Relaxed structures from a DFT study of these cases:
- bulk polar (Pca21) ZrO2; stress-free
- bulk NiAs-type WN; stress-free
- a shorted capacitor of polar (Pca21) ZrO2 (111) between N-ended WN(0001) electrodes; 6 cation planes thick, NiAs-type WN strained to fit the film, abrupt single-domain model

They can include metastable forms, forms that only their symmetry keeps from distorting, and reference structures, such as a clean host or a free molecule. Many lattices were held, and may come from another functional. Learned potentials proposed many of the starting structures, and made any amorphous part.

A periodic stack of film and electrode (28 N, 48 O, 21 W and 24 Zr atoms), relaxed in r2SCAN+rVV10 with its third lattice vector free:
121
Lattice="-3.5037 6.2559 0 -7.3049 0 0 1.1499 1.5834 28.1029" pbc="T T T"
O -3.401 2.62 0.363
O -8.336 5.809 0.454
O -6.86 3.291 0.697
O -7.366 0.681 1.516
O -3.034 0.654 1.949
O -8.998 3.789 1.94
O -4.61 4.13 1.869
Zr -3.297 2.606 2.58
Zr -7.004 2.663 2.615
Zr -8.477 5.858 2.587
O -5.247 1.666 2.671
Zr -4.905 5.907 2.774
O -6.847 4.671 3.245
O -1.363 1.804 3.563
O -2.934 5.486 3.65
O -3.777 2.993 4.519
O -7.933 6.351 4.76
O -6.581 2.707 4.894
O -5.114 5.884 4.907
Zr -6.799 4.728 5.473
O -8.753 3.802 5.63
Zr -3.235 4.776 5.581
Zr -1.147 1.71 5.663
Zr -4.92 1.762 5.778
O -6.78 0.528 6.242
O -2.932 1.439 6.634
O -4.941 3.934 6.571
O -7.305 5.161 7.439
O -7.902 2.216 7.758
O -5.108 1.757 7.918
O -2.797 4.803 7.861
Zr -6.779 0.566 8.477
Zr -3.24 0.629 8.551
Zr -4.661 3.837 8.64
O -4.942 5.944 8.559
Zr -8.409 3.906 8.719
O -2.967 2.646 9.238
O -8.457 6.055 9.523
O -6.448 3.584 9.615
O 0.066 0.956 10.463
O -4.097 4.372 10.733
O -6.343 6.862 10.772
O -8.614 3.907 10.863
Zr -3.013 2.668 11.383
Zr -6.807 2.764 11.539
O -4.946 1.913 11.577
Zr -8.193 5.916 11.599
Zr -4.644 6.033 11.755
O -1.276 1.92 12.326
O -6.457 4.731 12.304
O -2.677 5.557 12.662
O -7.529 6.687 13.404
O -6.618 2.139 13.73
O -3.088 2.888 13.687
O -4.719 6.271 13.908
O -8.339 4.123 14.313
Zr -1.232 2.088 14.447
Zr -4.817 1.996 14.531
Zr -3.129 4.867 14.547
Zr -6.634 5.196 14.52
O -5.009 3.999 14.551
O -9.119 6.384 15.45
O -2.979 0.971 15.49
N -0.325 1.846 16.704
N -2.386 3.642 16.709
N -7.011 4.592 16.725
N -4.365 5.446 16.74
N -2.933 0.965 16.848
N -4.961 2.679 16.756
N -9.086 6.337 16.811
W -0.79 3.359 17.974
W -5.456 4.24 17.987
W -2.85 5.125 18.043
W -6.072 1.581 18.051
W -3.421 2.475 18.066
W -7.508 6.021 18.085
W -4.857 6.923 18.054
N -0.322 1.879 19.449
N -2.321 3.648 19.447
N -7.014 4.513 19.431
N -4.982 2.769 19.463
N -4.402 5.418 19.456
N -9.087 6.33 19.472
N -6.437 7.22 19.478
W -6.069 1.597 20.976
W -3.399 2.486 20.978
W -0.786 3.365 20.975
W -5.484 4.259 20.968
W -2.842 5.131 20.973
W -7.512 6.015 20.986
W -4.891 6.935 20.986
N -4.497 1.289 22.443
N -1.863 2.193 22.485
N -6.55 3.073 22.473
N -3.913 3.976 22.452
N -1.286 4.849 22.475
N -5.961 5.765 22.494
N -3.323 6.643 22.451
W -6.054 1.576 23.903
W -3.437 2.483 23.912
W -0.792 3.364 23.943
W -5.467 4.249 23.897
W -2.831 5.167 23.921
W -7.536 6.058 23.91
W -4.882 6.963 23.915
N -6.513 3.071 25.14
N -3.918 3.983 25.094
N -3.344 6.656 25.119
N -7.997 7.548 25.141
N -1.89 2.184 25.213
N -1.265 4.869 25.152
N -5.976 5.772 25.193
O -5.968 5.767 26.515
O -4.252 3.277 27.234
O -0.257 3.395 27.387
O -2.02 6.416 27.374
Zr -5.965 2.169 27.6
Zr -2.23 2.344 27.648
Zr -7.702 5.343 27.949
Zr -3.921 5.328 27.9
O -4.275 7.292 27.872
